Relaxed surfaces of RuTa8 (R-3)

Miller indices refer to the conventional cell with roughly a = 8.0 Å, c = 8.4 Å. A slab's termination, or an adsorbate's site, needn't be the most stable one. Unless it was free, the lattice is the bulk crystal's, which may come from another functional.

A (10-10) slab (5 Ru and 40 Ta atoms), relaxed in r2SCAN+rVV10:
45
Lattice="7.9944 0 0 0 8.4358 0 0 0 24.2394" pbc="T T F"
Ta 1.391 3.726 7.521
Ta 6.641 7.491 7.505
Ta 4.016 0.039 7.581
Ta 1.291 0.909 7.562
Ta 6.622 1.881 7.569
Ta 6.74 4.724 7.602
Ta 3.975 5.557 7.572
Ta 1.316 6.546 7.58
Ru 3.992 2.816 7.757
Ta 2.659 1.891 9.778
Ta 7.994 2.837 9.802
Ta 5.298 3.719 9.792
Ta 2.6 4.728 9.833
Ru 0.001 5.62 9.809
Ta 5.361 6.529 9.777
Ta 2.71 7.523 9.834
Ta 0.006 8.396 9.813
Ta 5.349 0.895 9.86
Ru 3.997 0 12.12
Ta 1.373 0.914 12.108
Ta 6.707 1.903 12.137
Ta 3.997 2.774 12.127
Ta 6.663 4.712 12.071
Ta 3.997 5.661 12.112
Ta 1.287 6.532 12.102
Ta 6.621 7.522 12.132
Ta 1.331 3.724 12.168
Ta 7.988 0.039 14.427
Ta 5.285 0.913 14.406
Ru -0.001 2.816 14.431
Ta 5.394 3.707 14.406
Ta 2.696 4.717 14.448
Ta 0.001 5.599 14.438
Ta 2.646 7.541 14.379
Ta 2.633 1.907 14.462
Ta 5.335 6.545 14.461
Ru 4.002 5.619 16.483
Ta 1.255 3.712 16.637
Ta 1.354 0.945 16.734
Ta 6.679 1.89 16.659
Ta 4.019 2.879 16.667
Ta 6.603 4.71 16.718
Ta 1.372 6.555 16.671
Ta 6.703 7.527 16.678
Ta 3.978 8.397 16.658

A (11-23) slab (5 Ru and 40 Ta atoms), relaxed in r2SCAN+rVV10:
45
Lattice="5.4047 0 0 0.5078 12.5209 0 0 0 24.1932" pbc="T T F"
Ta 3.919 0.692 7.496
Ta 0.469 4.966 7.515
Ta 1.966 11.852 7.532
Ta 0.931 2.13 7.566
Ta 3.456 3.471 7.571
Ta 3.032 6.245 7.562
Ta 2.329 9.047 7.579
Ta 4.913 10.392 7.569
Ru 5.38 7.641 7.743
Ta 5.382 0.064 9.753
Ta 2.49 1.412 9.771
Ru 4.896 2.798 9.789
Ta 1.884 4.178 9.781
Ta 4.392 5.503 9.826
Ta 1.439 6.964 9.787
Ta 3.914 8.337 9.761
Ta 3.444 11.136 9.815
Ta 0.965 9.792 9.856
Ta 3.901 0.656 12.091
Ta 0.941 2.109 12.059
Ta 3.414 3.462 12.052
Ta 0.467 4.914 12.141
Ta 2.94 6.266 12.134
Ta 5.385 7.72 12.102
Ta 2.505 9.052 12.11
Ru 4.897 10.448 12.097
Ta 1.884 11.845 12.083
Ta 3.424 11.104 14.337
Ta 5.372 0.039 14.432
Ta 2.442 1.412 14.406
Ta 4.894 2.873 14.367
Ta 1.997 4.198 14.413
Ru 4.39 5.578 14.404
Ta 1.391 6.964 14.422
Ta 3.904 8.311 14.441
Ta 0.945 9.761 14.379
Ru 3.906 0.735 16.45
Ta 0.85 2.131 16.631
Ta 0.425 4.905 16.622
Ta 2.95 6.246 16.627
Ta 4.881 10.505 16.624
Ta 2.06 11.85 16.614
Ta 3.412 3.409 16.678
Ta 5.367 7.683 16.697
Ta 2.423 9.045 16.661

A (10-11) slab (3 Ru and 24 Ta atoms), relaxed in r2SCAN+rVV10 with the first 11 atoms held:
27
Lattice="5.4047 0 0 -0.5078 5.3808 0 0 0 30.3551" pbc="T T F"
Ta 0.457 2.551 12.202
Ru 4.389 4.823 12.802
Ta 3.424 1.713 13.402
Ta 1.989 4.096 13.986
Ta 0.94 1.033 14.568
Ta 4.887 3.39 15.123
Ta 3.891 0.316 15.832
Ta 2.433 2.673 16.388
Ta 0.876 4.992 16.97
Ta -0.051 1.993 17.553
Ru 3.881 4.265 18.153
Ru 4.782 5.375 7.751
Ta 4.027 2.185 8.119
Ta 2.544 4.648 8.615
Ta 1.449 1.582 9.165
Ta -0.021 3.957 9.767
Ta 4.395 0.876 10.495
Ta 2.938 3.221 11.015
Ta 1.895 0.151 11.61
Ta 2.896 1.147 18.758
Ta 1.477 3.56 19.358
Ta 0.41 0.479 19.943
Ta 4.36 2.843 20.463
Ta 2.851 5.167 21.232
Ta 1.879 2.127 21.755
Ta 0.278 4.463 22.267
Ta 4.817 1.527 22.719

A (11-20) slab (3 Ru and 24 Ta atoms), relaxed in r2SCAN+rVV10 with the first 9 atoms held:
27
Lattice="5.4047 0 0 -1.0157 7.2042 0 0 0 25.6061" pbc="T T F"
Ta 3.449 1.225 11.447
Ru -0.508 3.602 11.447
Ta 0.94 5.979 11.447
Ta 0.965 1.636 12.733
Ta 2.497 3.995 12.78
Ta 3.891 6.439 12.826
Ta -0.01 4.368 14.065
Ta 1.384 6.811 14.112
Ta 3.932 1.966 14.159
Ta 1.537 2.49 7.589
Ta 3.031 4.959 7.592
Ru 0.055 0.082 7.751
Ta 0.447 5.232 8.702
Ta 3.037 0.381 8.751
Ta 4.379 2.825 8.768
Ta 0.515 0.784 10.065
Ta 1.911 3.217 10.104
Ta 3.426 5.572 10.177
Ta 1.445 2.373 15.431
Ta 2.917 4.824 15.44
Ru 4.378 7.182 15.424
Ta 2.977 0.433 16.834
Ta 0.467 5.249 16.802
Ta 4.424 2.861 16.86
Ta 0.373 0.547 17.854
Ta 1.805 3.032 17.974
Ta 3.231 5.395 18.038

A (0001) slab (4 Ru and 32 Ta atoms), relaxed in r2SCAN+rVV10:
36
Lattice="7.9944 0 0 3.9972 6.9234 0 0 0 25.1618" pbc="T T F"
Ta 9.235 2.176 7.705
Ta 5.262 4.761 7.705
Ta 9.487 6.909 7.705
Ta 3.997 2.308 8.349
Ta 7.994 4.616 8.446
Ru 0 0 8.574
Ta 2.665 0.026 9.181
Ta 6.639 2.295 9.181
Ta 2.687 4.602 9.181
Ta 9.316 2.336 10.307
Ta 5.359 4.611 10.307
Ta 9.308 6.9 10.307
Ta 0 0 11.178
Ta 3.997 2.308 11.2
Ru 7.994 4.616 11.16
Ta 6.686 2.322 12.069
Ta 10.634 4.629 12.069
Ta 6.663 6.895 12.069
Ta 5.329 0.028 13.093
Ta 1.357 2.294 13.093
Ta 5.305 4.601 13.093
Ta 0 0 13.984
Ru 3.997 2.308 14.002
Ta 7.994 4.616 13.962
Ta 2.684 0.023 14.855
Ta 6.632 2.313 14.855
Ta 2.676 4.587 14.855
Ta 9.304 2.321 15.981
Ta 5.352 4.628 15.981
Ta 9.326 6.897 15.981
Ru 0 0 16.588
Ta 3.997 2.308 16.716
Ta 7.994 4.616 16.813
Ta 2.505 0.014 17.457
Ta 6.73 2.162 17.457
Ta 2.757 4.747 17.457

A (21-31) slab (5 Ru and 40 Ta atoms), relaxed in r2SCAN+rVV10:
45
Lattice="5.4047 0 0 -1.5235 11.5218 0 0 0 27.1239" pbc="T T F"
Ta 2.079 6.609 7.706
Ta 2.016 11.22 8.023
Ta 3.528 4.205 8.187
Ta 3.552 8.9 8.429
Ru 4.894 1.955 8.794
Ta -0.552 6.522 8.813
Ta -0.592 11.244 9.091
Ta 0.936 4.222 9.331
Ta 0.955 8.832 9.508
Ta 2.54 1.901 9.865
Ta 2.451 6.497 10.275
Ta 2.416 11.015 10.576
Ta 3.9 4.176 10.873
Ru 3.891 8.74 11.055
Ta 0 1.806 11.284
Ta -0.033 6.479 11.589
Ta -0.068 10.968 11.881
Ta 1.378 4.067 12.179
Ta 1.473 8.657 12.439
Ta 2.941 1.745 12.742
Ta 2.922 6.28 13.03
Ta 2.878 10.917 13.313
Ru 4.389 3.983 13.562
Ta -1.028 8.571 13.81
Ta 0.451 1.686 14.094
Ta 0.432 6.221 14.382
Ta 0.377 10.831 14.685
Ta 1.996 3.9 14.945
Ta 1.918 8.521 15.243
Ta 3.406 1.488 15.535
Ta 3.373 6.16 15.84
Ru 3.363 10.748 16.069
Ta 4.878 3.791 16.25
Ta -0.566 8.474 16.548
Ta 0.922 1.47 16.849
Ta 0.833 6.065 17.259
Ta 0.895 10.656 17.616
Ta 2.438 3.744 17.793
Ta 2.442 8.245 18.033
Ta 3.926 1.445 18.311
Ru 3.884 6.011 18.33
Ta 3.703 10.589 18.695
Ta -0.155 3.761 18.937
Ta -0.166 8.269 19.101
Ta 1.294 1.357 19.418
